Relaxed surfaces of MnAl2Si (P4/nmm)

Miller indices refer to the conventional cell with roughly a = 3.0 Å, c = 11.8 Å. A slab's termination, or an adsorbate's site, needn't be the most stable one. Unless it was free, the lattice is the bulk crystal's, which may come from another functional.

A (001) slab (4 Al, 2 Mn and 2 Si atoms), relaxed in r2SCAN:
8
Lattice="2.9932 0 0 0 2.9932 0 0 0 24.156" pbc="T T F"
Al 0.748 0.748 7.081
Si 2.245 2.245 8.776
Mn 0.748 0.748 9.872
Al 2.245 2.245 11.268
Al 0.748 0.748 12.888
Mn 2.245 2.245 14.284
Si 0.748 0.748 15.38
Al 2.245 2.245 17.075
